Relaxed point defects in MgZn3S4 (P-43m)

Each is one defect in a periodic cell, named by the atoms that it adds and removes. Nearby atoms may have rearranged, and its site needn't be the most stable one. Unless it was free, the lattice is the bulk crystal's, which may come from another functional.

Cu in place of one Zn atom (CuMg6S24Zn17, charge +3, atomic moments summing to 1.5 μB), relaxed in r2SCAN:
48
Lattice="-5.4582 -5.4582 5.4582 -5.4582 5.4582 5.4582 -5.4582 0 -10.9164" pbc="T T T"
S -6.849 -1.397 -9.507
S -9.498 -1.395 -6.867
S -6.855 1.46 -6.92
S -9.527 4.072 -6.836
Zn -8.166 -2.705 -5.476
Mg -10.899 -0.023 -5.451
Mg -5.443 0.025 -5.476
Zn -8.208 2.752 -5.444
S -6.851 -1.389 -4.077
S -9.512 1.391 -4.061
S -9.525 -3.993 -3.993
S -12.309 -1.465 -3.998
Zn -8.169 0.002 -2.759
Cu -10.921 -2.731 -2.729
Zn -13.664 0.001 -2.703
Zn -2.728 0.019 -2.729
Zn -10.917 2.72 -2.73
Zn -5.478 2.734 -2.712
S -9.528 -1.466 -1.462
S -6.844 -4.052 -1.412
S -4.041 -1.409 -1.406
S -12.324 1.392 -1.397
S -6.891 1.391 -1.396
S -9.531 4.063 -1.407
Zn -8.163 -2.773 0.021
Mg -10.936 -0.023 -0.011
Mg -5.459 -0.003 -0.012
Zn -8.206 2.73 0.007
S -9.535 -4.046 1.413
S -12.338 -1.393 1.411
S -6.874 -1.411 1.396
S -9.524 1.372 1.387
S -4.078 1.408 1.412
S -6.885 4.045 1.413
Zn -5.436 -2.726 2.71
Zn -8.184 0.009 2.728
Zn -2.736 -0.003 2.684
Zn -10.897 2.738 2.708
Zn -5.475 2.74 2.75
Zn -13.641 -0.004 2.771
S -6.847 -4.041 4.049
S -9.51 -1.402 4.065
S -6.852 1.374 4.073
Zn -8.218 -2.769 5.435
Zn -8.167 2.729 5.445
Mg -5.476 -5.432 5.477
Mg -10.918 -0.003 5.471
S -9.487 1.392 6.855

Cu in place of one Zn atom (CuMg6S24Zn17, charge +2, atomic moments summing to 0.8 μB), relaxed in r2SCAN:
48
Lattice="-5.4582 -5.4582 5.4582 -5.4582 5.4582 5.4582 -5.4582 0 -10.9164" pbc="T T T"
S -6.854 -1.378 -9.501
S -9.499 -1.395 -6.86
S -6.887 1.477 -6.889
S -9.547 4.078 -6.825
Zn -8.143 -2.707 -5.486
Mg -5.442 0.042 -5.479
Mg -10.934 -5.408 -5.429
Mg -10.903 -0.024 -5.443
Zn -8.235 2.759 -5.421
S -6.834 -1.39 -4.078
S -9.497 -3.972 -4.001
S -12.31 -1.463 -3.991
S -9.522 1.384 -4.04
Zn -8.152 0 -2.754
Cu -10.92 -2.758 -2.712
Zn -13.673 -0.004 -2.698
Zn -2.726 0.007 -2.731
Zn -10.919 2.739 -2.727
Zn -5.471 2.734 -2.709
S -9.514 -1.466 -1.465
S -6.827 -4.051 -1.395
S -4.044 -1.4 -1.403
S -12.305 1.382 -1.402
S -6.879 1.396 -1.393
S -9.524 4.079 -1.407
Zn -8.152 -2.764 0.02
Mg -10.922 -0.031 -0.009
Mg -5.462 -0.008 -0.012
Zn -8.197 2.74 0.007
S -9.525 -4.038 1.411
S -12.335 -1.395 1.413
S -6.861 -1.405 1.4
S -9.517 1.38 1.381
S -4.083 1.407 1.408
S -6.865 4.055 1.408
Zn -5.436 -2.733 2.714
Zn -8.188 0.006 2.728
Zn -2.746 0.014 2.702
Zn -10.89 2.733 2.717
Zn -5.481 2.733 2.75
Zn -13.62 0.016 2.77
S -6.85 -4.038 4.051
S -9.507 -1.401 4.07
S -6.856 1.374 4.078
Zn -8.215 -2.761 5.445
Zn -8.171 2.737 5.449
Mg -10.908 -0.007 5.475
S -9.487 1.393 6.856

Cu in place of one Zn atom (CuMg12S48Zn35, charge -1), relaxed in r2SCAN:
96
Lattice="5.4582 10.9164 5.4582 5.4582 5.4582 -10.9164 -5.4582 10.9164 -5.4582" pbc="T T T"
Mg 0.022 16.408 -16.333
S 1.393 17.795 -14.958
Zn -0.006 13.657 -13.651
Zn 2.73 10.91 -13.639
Zn 2.707 21.8 -13.62
S 4.064 12.301 -12.304
S 1.395 14.98 -12.319
S 4.059 17.767 -12.313
Mg -0.021 16.407 -10.954
Zn 2.753 8.217 -10.884
Mg 0.003 10.919 -10.916
Mg 5.441 10.88 -10.881
Zn 2.719 13.644 -10.928
Mg 5.452 16.374 -10.92
Zn 2.71 19.137 -10.945
Mg 5.452 21.837 -10.913
S 4.064 9.501 -9.501
S 1.394 12.319 -9.522
S -1.394 14.983 -9.528
S 4.058 14.972 -9.52
S 1.396 17.776 -9.528
S 6.854 17.763 -9.513
S 4.065 20.437 -9.511
S 6.855 23.227 -9.515
Zn 0.01 8.179 -8.187
Cu 5.459 8.195 -8.19
Zn -2.727 10.91 -8.181
Zn 2.748 10.888 -8.22
Zn -0.007 13.641 -8.199
Zn 5.457 13.632 -8.187
Zn 2.715 16.379 -8.203
Zn 8.195 16.372 -8.174
Zn 5.457 19.107 -8.185
Zn 2.725 21.836 -8.196
Zn 2.755 5.486 -8.147
S 4.067 6.877 -6.874
S 1.391 9.521 -6.858
S 6.855 9.502 -6.872
S -1.391 12.311 -6.862
S 4.055 12.309 -6.857
S 1.394 14.975 -6.86
S 6.853 14.973 -6.853
S 4.059 17.764 -6.859
S 1.394 20.435 -6.856
S 6.85 20.435 -6.857
S 4.058 23.229 -6.858
S 9.518 17.768 -6.847
Zn 2.728 2.732 -5.459
Mg 0.006 5.459 -5.452
Zn -2.733 8.191 -5.455
Zn 2.746 8.158 -5.492
Mg -0.002 10.91 -5.46
Mg 5.475 10.881 -5.496
Zn 2.728 13.634 -5.465
Zn 8.193 13.643 -5.451
Mg -0.005 16.371 -5.458
Mg 5.465 16.378 -5.45
Zn 2.73 19.101 -5.463
Zn -2.75 13.61 -5.434
S 1.398 6.854 -4.055
S -1.391 9.509 -4.059
S 4.053 9.519 -4.07
S 1.394 12.313 -4.056
S 6.845 12.307 -4.07
S -1.395 14.976 -4.067
S 4.056 14.972 -4.062
S 9.512 14.983 -4.059
S 1.397 17.773 -4.061
S 6.858 17.768 -4.058
S 4.061 20.431 -4.062
Zn -2.755 10.942 -2.763
Zn 0.001 2.725 -2.71
Zn 2.723 5.445 -2.73
Zn -0.006 8.169 -2.728
Zn 5.453 8.191 -2.748
Zn 2.73 10.905 -2.734
Zn -0.015 13.644 -2.727
Zn 5.461 13.638 -2.731
Zn 2.73 16.371 -2.727
Zn -0.001 19.104 -2.72
S 1.4 4.057 -1.392
S 4.064 6.855 -1.405
S 1.395 9.512 -1.398
S 4.056 12.312 -1.397
S 1.397 14.977 -1.394
S 6.845 14.969 -1.395
S -1.396 17.775 -1.399
S 4.058 17.77 -1.393
S 1.391 20.44 -1.392
Zn 2.725 8.174 0
Mg 5.46 10.919 0.003
Zn 2.725 13.639 0.005
S 1.401 6.851 1.398
S 4.062 9.516 1.395
S 6.856 12.314 1.401
S 4.062 14.971 1.398

Cu in place of one Zn atom (CuMg12S48Zn35, charge +1, atomic moments summing to 1.6 μB), relaxed in r2SCAN:
96
Lattice="5.4582 10.9164 5.4582 5.4582 5.4582 -10.9164 -5.4582 10.9164 -5.4582" pbc="T T T"
S 1.405 17.835 -14.913
Zn 2.751 16.391 -13.615
S 1.401 14.98 -12.317
S 4.055 23.222 -12.305
Mg 5.453 5.506 -10.882
Mg 5.454 10.901 -10.902
Zn 2.732 13.644 -10.92
Mg 0.011 16.403 -10.939
Zn 2.762 19.1 -10.892
S 4.047 9.475 -9.497
S 1.39 12.319 -9.523
S 6.856 12.296 -9.506
S -1.4 14.995 -9.54
S 4.066 14.966 -9.518
S 1.41 17.766 -9.515
S 4.073 20.438 -9.509
Cu 5.457 8.24 -8.197
Zn 2.711 10.922 -8.192
Zn 5.459 13.638 -8.185
Zn -0.012 13.665 -8.2
Zn 2.734 16.36 -8.184
Zn 0.002 19.09 -8.189
Zn 5.461 19.092 -8.185
Zn 2.724 21.828 -8.19
Zn 5.455 24.564 -8.19
S 4.077 6.912 -6.9
S 6.87 9.448 -6.873
S 1.381 9.528 -6.865
S -1.41 12.327 -6.853
S 4.065 12.297 -6.864
S 1.397 14.965 -6.854
S 6.852 14.975 -6.854
S 4.053 17.773 -6.857
S 9.514 17.78 -6.853
S 1.387 20.436 -6.863
S 6.843 20.448 -6.864
S 4.05 23.238 -6.862
Zn -2.737 8.197 -5.457
Zn 2.711 8.213 -5.472
Mg -0.009 10.932 -5.452
Mg 5.457 10.889 -5.476
Zn 2.734 13.633 -5.46
Zn 8.181 13.648 -5.461
Mg 0.02 16.384 -5.453
Mg 5.449 16.377 -5.466
Zn 2.718 19.112 -5.467
Zn 8.164 19.118 -5.48
Mg 5.444 21.842 -5.462
Zn -2.707 13.681 -5.446
S 1.402 6.859 -4.073
S -1.4 9.527 -4.053
S 4.062 9.504 -4.067
S 1.407 12.307 -4.057
S 6.854 12.3 -4.08
S 4.06 14.974 -4.067
S 9.516 14.986 -4.062
S 6.842 17.789 -4.071
S 4.04 20.452 -4.062
S -1.373 14.979 -4.045
S 1.4 17.785 -4.046
Zn 8.178 16.398 -2.756
Zn 2.73 5.457 -2.732
Zn 0.001 8.184 -2.725
Zn 2.737 10.907 -2.728
Zn 0.032 13.648 -2.71
Zn 5.458 13.64 -2.747
Zn -2.719 16.362 -2.731
Zn 2.732 16.374 -2.731
Zn 0.001 19.114 -2.708
Zn 5.433 19.118 -2.742
Zn 2.708 21.85 -2.736
S 1.399 4.06 -1.393
S -1.392 6.843 -1.392
S 4.064 6.842 -1.396
S 1.412 9.502 -1.398
S -1.366 12.313 -1.378
S 4.069 12.313 -1.403
S 1.415 14.979 -1.389
S 6.858 14.993 -1.42
S 4.056 17.785 -1.398
S 1.386 20.466 -1.373
Zn 2.735 8.168 0.004
Mg 0.023 10.899 0.011
Mg 5.454 10.913 0.002
Zn 2.737 13.635 0.004
Zn 8.179 13.658 -0.015
Mg 0.012 16.375 0.006
Mg 5.454 16.382 -0.011
S 4.061 9.508 1.405
S 1.407 12.309 1.403
S 6.848 12.33 1.387
S 4.068 14.98 1.393
S 1.4 17.78 1.401
Zn 2.731 10.905 2.733
Zn 5.453 13.648 2.727
Zn 2.731 16.37 2.724

Cu in place of one Zn atom (CuMg12S48Zn35, atomic moments summing to 0.8 μB), relaxed in r2SCAN:
96
Lattice="5.4582 10.9164 5.4582 5.4582 5.4582 -10.9164 -5.4582 10.9164 -5.4582" pbc="T T T"
Zn -0.008 13.671 -13.651
Zn 2.73 16.425 -13.639
Zn 2.728 21.792 -13.637
S 4.056 12.302 -12.303
S 1.395 15.002 -12.32
S 4.053 23.219 -12.309
Mg 5.466 5.51 -10.895
Mg -0.005 10.927 -10.922
Mg 5.449 10.879 -10.901
Zn 2.72 13.651 -10.928
Mg -0.001 16.422 -10.936
Zn 2.763 19.105 -10.882
S 4.054 9.45 -9.521
S 1.412 12.303 -9.523
S 6.859 12.286 -9.513
S -1.389 14.993 -9.54
S 4.066 14.959 -9.518
S 1.414 17.767 -9.505
S 4.08 20.444 -9.501
S 6.852 23.251 -9.519
Zn 2.737 5.519 -8.184
Cu 5.467 8.194 -8.188
Zn 2.741 10.882 -8.194
Zn 0.011 13.648 -8.214
Zn 5.461 13.62 -8.185
Zn 2.737 16.354 -8.186
Zn 0.003 19.092 -8.184
Zn 5.459 19.087 -8.185
Zn 2.728 21.835 -8.186
S 4.055 6.936 -6.852
S 1.379 9.523 -6.857
S -1.388 12.316 -6.881
S 4.067 12.286 -6.855
S 1.407 14.96 -6.857
S 6.853 14.966 -6.859
S 4.057 17.764 -6.854
S 1.397 20.434 -6.856
S 6.839 20.443 -6.873
S 4.057 23.244 -6.863
S 6.876 9.442 -6.849
Zn 2.724 2.747 -5.471
Zn -2.741 8.206 -5.465
Mg -0.009 10.924 -5.456
Mg 5.469 10.871 -5.471
Zn 2.735 13.621 -5.458
Zn 8.189 13.648 -5.454
Zn -2.705 13.656 -5.491
Mg 0.016 16.369 -5.461
Mg 5.458 16.368 -5.46
Zn 2.727 19.1 -5.463
Zn 8.164 19.115 -5.484
Zn 2.697 8.197 -5.439
S -1.412 9.533 -4.053
S 4.061 9.51 -4.05
S 1.404 12.301 -4.051
S 6.855 12.304 -4.071
S -4.039 12.39 -4.059
S -1.379 14.972 -4.063
S 4.061 14.968 -4.065
S 9.513 15.007 -4.061
S 1.401 17.772 -4.055
S 6.839 17.785 -4.071
S 4.05 20.444 -4.071
S 1.381 6.857 -4.05
Zn 2.727 5.453 -2.736
Zn -0.02 8.187 -2.717
Zn 2.732 10.9 -2.719
Zn 0.012 13.639 -2.725
Zn 5.462 13.64 -2.735
Zn 2.73 16.366 -2.73
Zn -0.005 19.097 -2.723
Zn 5.441 19.112 -2.737
Zn 2.717 21.84 -2.742
S 1.395 4.06 -1.411
S 4.066 6.84 -1.399
S 1.4 9.501 -1.386
S -1.375 12.316 -1.378
S 4.064 12.311 -1.397
S 1.401 14.976 -1.393
S 6.86 14.999 -1.414
S 4.05 17.78 -1.399
S 1.38 20.457 -1.394
Zn 2.734 8.161 0.005
Mg 0.009 10.902 0.01
Mg 5.457 10.911 0.002
Zn 2.73 13.636 0
Mg 0.009 16.379 0.005
Mg 5.452 16.381 -0.004
S 4.059 9.508 1.398
S 1.404 12.306 1.401
S 6.852 12.326 1.383
S 4.052 14.982 1.391
Zn 2.732 10.904 2.732
Zn 5.45 13.648 2.719
Zn 2.72 16.384 2.721
S 4.053 12.318 4.052

Tl in place of one Mg atom (Mg5S24TlZn18, charge +1), relaxed in r2SCAN:
48
Lattice="-5.4582 -5.4582 5.4582 -5.4582 5.4582 5.4582 -5.4582 0 -10.9164" pbc="T T T"
S -6.846 1.395 -6.862
Zn -8.147 -2.685 -5.486
Mg -5.45 0.001 -5.452
Zn -8.146 2.692 -5.42
S -6.851 -1.389 -4.058
S -9.519 1.392 -4.067
S -9.455 -4.004 -4.005
Zn -2.775 -0.036 -2.772
Zn -10.934 -2.687 -2.696
Zn -8.178 0.009 -2.729
Zn -10.871 2.692 -2.693
S -6.852 -4.048 -1.4
S -9.51 -1.387 -1.4
S -4.068 -1.397 -1.396
S -12.312 1.395 -1.392
S -6.855 1.407 -1.406
S -9.517 4.063 -1.395
Zn -8.185 -2.723 -0.004
Mg -10.901 0.002 0.008
Mg -5.474 0.002 -0.013
Zn -8.184 2.721 -0.005
S -9.518 -4.048 1.393
S -12.307 -1.396 1.392
S -6.863 -1.387 1.394
S -9.515 1.406 1.397
S -4.06 1.393 1.386
S -6.857 4.061 1.391
Zn -10.915 -2.728 2.73
Zn -5.437 -2.684 2.689
Zn -8.193 0.009 2.723
Zn -10.911 2.729 2.719
Zn -5.5 2.69 2.688
Zn -13.599 -0.035 2.768
Zn -2.755 0.036 2.753
S -6.918 -4.004 3.996
S -3.996 3.993 3.994
S -9.521 -1.389 4.053
S -4.061 -1.396 4.058
S -6.855 1.393 4.062
Mg -10.925 0 5.448
Zn -8.228 2.692 5.416
Zn -8.224 -2.687 5.478
Mg -5.457 0.001 5.454
Tl -5.455 5.454 5.452
S -6.852 -1.398 6.851
S -9.528 1.395 6.856
S -6.913 3.994 6.913
Zn -8.153 0.038 8.153

Tl in place of one Mg atom (Mg5S24TlZn18, charge -3), loosely relaxed in r2SCAN:
48
Lattice="-5.4582 -5.4582 5.4582 -5.4582 5.4582 5.4582 -5.4582 0 -10.9164" pbc="T T T"
Zn -7.918 0.003 -8.23
S -6.756 1.494 -6.854
S -9.556 3.974 -6.814
S -9.051 -1.173 -6.73
Mg -5.576 -0.096 -5.493
Zn -8.259 2.644 -5.453
Zn -8.207 -2.739 -5.349
S -4.235 1.404 -4.157
S -9.602 -4.103 -4.094
S -9.57 1.27 -4.08
S -12.212 3.889 -3.977
S -6.785 -1.477 -3.936
S -12.397 -1.21 -3.781
Zn -2.239 0.362 -3.339
Zn -10.888 -2.684 -2.806
Zn -8.175 -0.03 -2.778
Zn -10.895 2.58 -2.673
Zn -5.506 2.724 -2.713
Zn -13.747 0.078 -2.494
S -6.926 -4.129 -1.38
S -3.964 -1.477 -1.389
S -9.543 -1.356 -1.43
S -6.836 1.314 -1.427
S -9.53 3.981 -1.353
S -12.293 1.376 -1.23
Tl -0.987 0.079 -0.785
Zn -8.289 -2.74 -0.064
Mg -5.351 -0.066 -0.057
Zn -8.232 2.554 -0.025
Mg -10.951 -0.098 0.066
S -6.952 -1.325 1.216
S -3.92 1.332 1.339
S -6.804 3.756 1.293
S -12.403 -1.449 1.429
S -9.563 1.313 1.446
Zn -6.156 -3.276 2.302
Zn -13.772 0.009 2.691
Zn -5.357 2.583 2.737
Zn -8.151 -0.062 2.767
Zn -10.867 2.677 2.864
S -9.638 -1.344 4.069
S -6.805 1.307 4.084
S -6.282 -2.582 4.445
Mg -5.493 -0.353 5.346
Zn -8.144 2.671 5.53
Zn -8.213 -2.502 5.579
Mg -10.987 0.011 5.592
S -9.503 1.387 6.914

Tl in place of one Mg atom (Mg5S24TlZn18, charge -2, atomic moments summing to 0.3 μB), relaxed in r2SCAN:
48
Lattice="-5.4582 -5.4582 5.4582 -5.4582 5.4582 5.4582 -5.4582 0 -10.9164" pbc="T T T"
S -6.848 1.364 -6.917
Mg -5.422 0.025 -5.554
Zn -8.219 -2.756 -5.456
Mg -10.913 0.012 -5.459
Zn -8.19 2.638 -5.487
Tl -10.741 -4.82 -5.33
S -6.754 -1.303 -4.09
S -9.494 1.352 -4.036
S -12.329 3.918 -4.042
S -8.939 -3.599 -3.459
Zn -2.817 -0.025 -2.83
Zn -10.923 -2.745 -2.746
Zn -5.487 -2.687 -2.704
Zn -8.166 -0.043 -2.717
Zn -10.946 2.642 -2.731
Zn -13.691 -0.067 -2.65
S -4.034 -1.412 -1.395
S -12.344 1.368 -1.361
S -6.838 1.412 -1.424
S -9.498 4.013 -1.416
S -9.554 -1.28 -1.301
S -6.71 -4.037 -1.229
Mg -5.427 0.019 -0.057
Zn -8.17 -2.658 -0.023
Zn -8.185 2.703 -0.009
Mg -10.964 0.051 0.083
S -9.562 -4.013 1.292
S -4.026 1.361 1.343
S -12.345 -1.418 1.407
S -6.843 -1.307 1.354
S -9.536 1.437 1.427
S -6.869 4.003 1.411
Zn -10.904 -2.715 2.7
Zn -5.47 -2.706 2.707
Zn -2.675 -0.061 2.653
Zn -8.218 -0.008 2.716
Zn -5.43 2.636 2.721
Zn -13.518 -0.026 2.87
S -7.15 -3.859 3.736
S -6.881 1.357 4.041
S -4.041 3.89 4.02
S -9.571 -1.356 4.059
S -4.067 -1.38 4.056
Zn -8.18 -2.723 5.429
Zn -8.174 2.67 5.486
Mg -10.876 -0.034 5.578
S -6.853 -1.384 6.842
S -9.505 1.375 6.92

Tl in place of one Mg atom (Mg11S48TlZn36, charge -1), relaxed in r2SCAN:
96
Lattice="5.4582 10.9164 5.4582 5.4582 5.4582 -10.9164 -5.4582 10.9164 -5.4582" pbc="T T T"
S 1.783 18.164 -14.584
Zn 2.796 16.385 -13.573
Zn 2.733 21.813 -13.64
S 4.057 12.293 -12.315
S 1.4 14.965 -12.325
S 4.148 17.781 -12.223
Mg 0.009 10.916 -10.921
Mg 5.451 10.884 -10.922
Zn 2.727 13.632 -10.928
Mg 5.484 16.326 -10.887
Mg -0.001 16.368 -10.934
Zn 2.744 19.129 -10.923
S 4.048 9.503 -9.52
S 1.403 12.305 -9.522
S 6.844 12.28 -9.528
S 4.061 14.941 -9.521
S -1.398 14.963 -9.531
S 1.398 17.775 -9.54
S 4.058 20.46 -9.511
S 6.847 23.244 -9.524
Zn 2.723 10.894 -8.187
Zn -0.009 13.623 -8.194
Zn 5.459 13.612 -8.184
Zn 2.739 16.374 -8.222
Zn 5.455 19.11 -8.208
Zn 2.707 21.829 -8.176
Zn 5.421 24.538 -8.175
Zn 5.471 8.265 -8.118
S 9.337 17.903 -7.034
S 4.059 6.853 -6.87
S 1.383 9.506 -6.852
S -1.413 12.31 -6.853
S 4.033 12.307 -6.859
S 1.412 14.959 -6.902
S 6.837 14.952 -6.872
S 4.075 17.753 -6.885
S 1.383 20.413 -6.855
S 6.826 20.465 -6.884
S 6.851 9.616 -6.754
S 4.041 23.194 -6.821
Zn 2.718 8.164 -5.463
Mg -0.019 10.911 -5.456
Zn 2.706 13.642 -5.462
Zn 8.127 13.586 -5.46
Mg 0.052 16.393 -5.526
Mg 5.462 16.359 -5.467
Zn 2.755 19.094 -5.484
Zn 8.157 19.115 -5.491
Mg -0.005 5.458 -5.449
Mg 5.388 10.939 -5.405
Zn -2.662 13.72 -5.439
Tl -5.292 11.031 -5.314
S 1.39 6.846 -4.052
S -1.412 9.51 -4.058
S 1.375 12.316 -4.056
S 4.058 14.956 -4.075
S -1.298 15.072 -4.061
S 1.438 17.736 -4.126
S 6.863 17.755 -4.075
S 4.105 20.41 -4.102
S 4.013 9.502 -4.046
S 6.792 12.282 -4.02
S 9.318 14.786 -3.919
Zn -0.003 19.043 -2.793
Zn 2.749 21.796 -2.76
Zn 2.727 5.437 -2.731
Zn -0.018 8.175 -2.731
Zn 5.451 8.185 -2.749
Zn 2.694 10.915 -2.715
Zn 5.429 13.638 -2.704
Zn -0.009 13.666 -2.71
Zn 8.156 16.339 -2.71
Zn 2.738 16.369 -2.747
Zn 5.465 19.077 -2.749
S 1.551 20.229 -1.608
S 1.396 4.044 -1.405
S 4.057 6.848 -1.42
S 1.391 9.484 -1.397
S 4.031 12.298 -1.382
S 1.403 15 -1.4
S 6.813 14.953 -1.355
S 4.097 17.736 -1.419
S -1.406 17.766 -1.407
Zn 2.727 8.153 0
Mg 5.447 10.901 0.005
Zn 8.167 13.62 0.005
Zn 2.706 13.652 -0.001
Mg -0.004 16.39 -0.004
Zn 2.743 19.074 -0.032
S 4.041 9.492 1.378
S 1.365 12.322 1.366
S 6.842 12.297 1.405
S 4.036 15.003 1.369
Zn 2.689 10.902 2.69
Zn 5.425 13.655 2.704
Zn 2.711 16.381 2.709

Tl in place of one Mg atom (Mg11S48TlZn36, atomic moments summing to 0.7 μB), relaxed in r2SCAN:
96
Lattice="5.4582 10.9164 5.4582 5.4582 5.4582 -10.9164 -5.4582 10.9164 -5.4582" pbc="T T T"
S 1.545 17.933 -14.828
Zn -0.004 13.605 -13.601
S 1.399 14.975 -12.314
Mg 0.008 10.923 -10.91
Zn 2.731 13.639 -10.917
Mg 0 16.376 -10.918
Zn 2.729 19.11 -10.91
S 4.055 9.519 -9.52
S 1.401 12.315 -9.517
S -1.398 14.975 -9.522
S 4.065 14.966 -9.522
S 1.399 17.771 -9.521
S 4.057 20.45 -9.522
Zn 2.725 10.914 -8.186
Zn 0 13.644 -8.193
Zn 5.455 13.634 -8.186
Zn 2.732 16.367 -8.197
Zn 5.445 19.112 -8.2
Zn 2.719 21.819 -8.178
Zn 5.446 8.235 -8.14
S 4.053 6.855 -6.855
S 1.395 9.517 -6.856
S -1.398 12.314 -6.861
S 4.055 12.308 -6.856
S 1.404 14.968 -6.869
S 6.854 14.971 -6.86
S 4.067 17.763 -6.869
S 6.827 20.465 -6.876
S 6.858 9.555 -6.82
S 1.389 20.424 -6.848
S 4.041 23.202 -6.824
Mg 0.007 5.465 -5.45
Zn -2.684 8.148 -5.462
Zn 2.723 8.186 -5.457
Tl -5.452 10.924 -5.453
Mg -0.002 10.917 -5.457
Zn 2.726 13.639 -5.46
Zn 8.14 13.605 -5.458
Zn -2.683 13.693 -5.467
Mg 0.02 16.376 -5.485
Mg 5.462 16.373 -5.461
Zn 2.741 19.094 -5.471
Zn 8.143 19.147 -5.461
Mg 5.431 10.919 -5.438
Zn 2.724 24.553 -5.449
S 1.4 6.857 -4.056
S -1.397 9.516 -4.059
S 4.048 9.51 -4.054
S 1.397 12.312 -4.058
S -1.361 15.012 -4.057
S 4.069 14.965 -4.069
S 1.421 17.744 -4.094
S 6.863 17.77 -4.065
S 4.095 20.418 -4.09
S 6.823 12.287 -4.037
S 9.373 14.836 -3.917
Zn -0.001 2.775 -2.772
Zn 0 19.061 -2.777
Zn 2.771 21.833 -2.775
Zn 2.73 5.455 -2.733
Zn -0.001 8.18 -2.726
Zn 5.456 8.181 -2.732
Zn -2.691 10.918 -2.691
Zn 2.72 10.907 -2.725
Zn 5.446 13.636 -2.717
Zn 0.009 13.651 -2.726
Zn -2.725 16.377 -2.726
Zn 2.739 16.36 -2.739
Zn 8.141 16.374 -2.689
Zn 5.466 19.096 -2.733
S 1.542 20.293 -1.545
S 1.397 4.061 -1.402
S -1.399 6.85 -1.398
S 4.061 6.85 -1.403
S 1.394 9.507 -1.392
S -1.37 12.327 -1.37
S 4.049 12.304 -1.391
S 1.396 14.991 -1.399
S 6.827 14.959 -1.363
S 4.093 17.743 -1.416
S -1.398 17.785 -1.398
Mg 0.001 5.457 0.002
Zn 2.731 8.176 -0.002
Mg 0.003 10.905 0.003
Mg 5.457 10.915 0.005
Zn 2.719 13.652 -0.011
Mg 0 16.387 0
S 1.399 6.851 1.399
S 4.057 9.514 1.396
S 1.374 12.326 1.374
S 6.852 12.312 1.407
S 4.042 15.008 1.37
S 1.396 17.789 1.395
Zn 2.693 10.911 2.693
Zn 2.721 16.384 2.722
S 3.918 12.461 3.917

Li in place of one Zn atom (LiMg12S48Zn35, charge -1), relaxed in r2SCAN:
96
Lattice="5.4582 10.9164 5.4582 5.4582 5.4582 -10.9164 -5.4582 10.9164 -5.4582" pbc="T T T"
Zn 2.726 10.921 -13.635
Zn -0.002 13.66 -13.644
Zn 2.721 21.816 -13.615
S 4.064 12.312 -12.308
S 1.403 14.979 -12.316
Zn 2.735 8.216 -10.894
Mg 0.002 10.917 -10.917
Mg 5.437 10.888 -10.895
Zn 2.723 13.645 -10.922
Mg -0.025 16.384 -10.939
Zn 2.721 19.131 -10.938
Mg 5.453 21.834 -10.915
S 4.026 9.535 -9.536
S 1.387 12.326 -9.524
S -1.399 14.977 -9.511
S 4.063 14.969 -9.517
S 1.399 17.766 -9.529
S 6.85 17.762 -9.516
S 4.07 20.436 -9.508
S 6.853 23.231 -9.518
Zn 2.728 5.466 -8.151
Zn 0.01 8.185 -8.19
Li 5.458 8.175 -8.182
Zn -2.723 10.925 -8.182
Zn 2.733 10.896 -8.221
Zn 0 13.65 -8.195
Zn 5.456 13.624 -8.19
Zn 2.726 16.378 -8.199
Zn 8.192 16.376 -8.178
Zn 5.456 19.106 -8.186
Zn 2.729 21.839 -8.194
S 1.391 9.516 -6.855
S -1.378 12.316 -6.867
S 4.052 12.306 -6.856
S 1.398 14.98 -6.86
S 6.851 14.969 -6.862
S 4.064 17.761 -6.856
S 1.395 20.434 -6.86
S 6.842 20.435 -6.865
S 4.058 23.231 -6.853
S 4.02 6.825 -6.834
S 6.891 9.537 -6.839
S 9.513 17.765 -6.846
Zn 2.727 2.735 -5.452
Mg -0.001 5.456 -5.45
Zn 2.732 8.149 -5.478
Zn -2.728 8.192 -5.457
Mg -0.001 10.908 -5.464
Mg 5.477 10.889 -5.483
Zn 2.727 13.636 -5.469
Zn 8.191 13.646 -5.453
Mg -0.005 16.369 -5.461
Mg 5.46 16.365 -5.453
Zn 2.734 19.106 -5.465
Mg -5.436 10.927 -5.437
Zn -2.736 13.61 -5.439
S -1.381 9.502 -4.063
S 4.05 9.516 -4.067
S -4.024 12.286 -4.085
S 1.394 12.313 -4.061
S 6.844 12.314 -4.062
S -1.391 14.978 -4.065
S 4.049 14.969 -4.06
S 9.51 14.98 -4.058
S 1.398 17.776 -4.071
S 6.847 17.763 -4.064
S 4.058 20.435 -4.062
S 1.383 6.852 -4.045
Zn 5.458 8.185 -2.751
Zn -2.735 10.927 -2.765
Zn -0.004 2.727 -2.707
Zn 2.72 5.453 -2.726
Zn -0.004 8.179 -2.723
Zn 2.727 10.906 -2.739
Zn -0.013 13.643 -2.729
Zn 5.45 13.637 -2.728
Zn 2.726 16.379 -2.73
Zn 0.005 19.11 -2.728
S 1.403 4.056 -1.392
S 4.066 6.856 -1.404
S 1.398 9.514 -1.396
S -1.391 12.306 -1.396
S 4.048 12.31 -1.395
S 1.397 14.978 -1.398
S 6.829 14.957 -1.388
S -1.384 17.786 -1.399
S 4.059 17.769 -1.397
S 1.404 20.434 -1.407
Zn 2.727 8.179 0
Mg -0.005 10.91 -0.004
Mg 5.457 10.916 -0.003
Zn 2.722 13.645 0.007
S 1.404 6.85 1.391
S 4.062 9.519 1.393
S 6.848 12.313 1.399
S 4.056 14.973 1.403
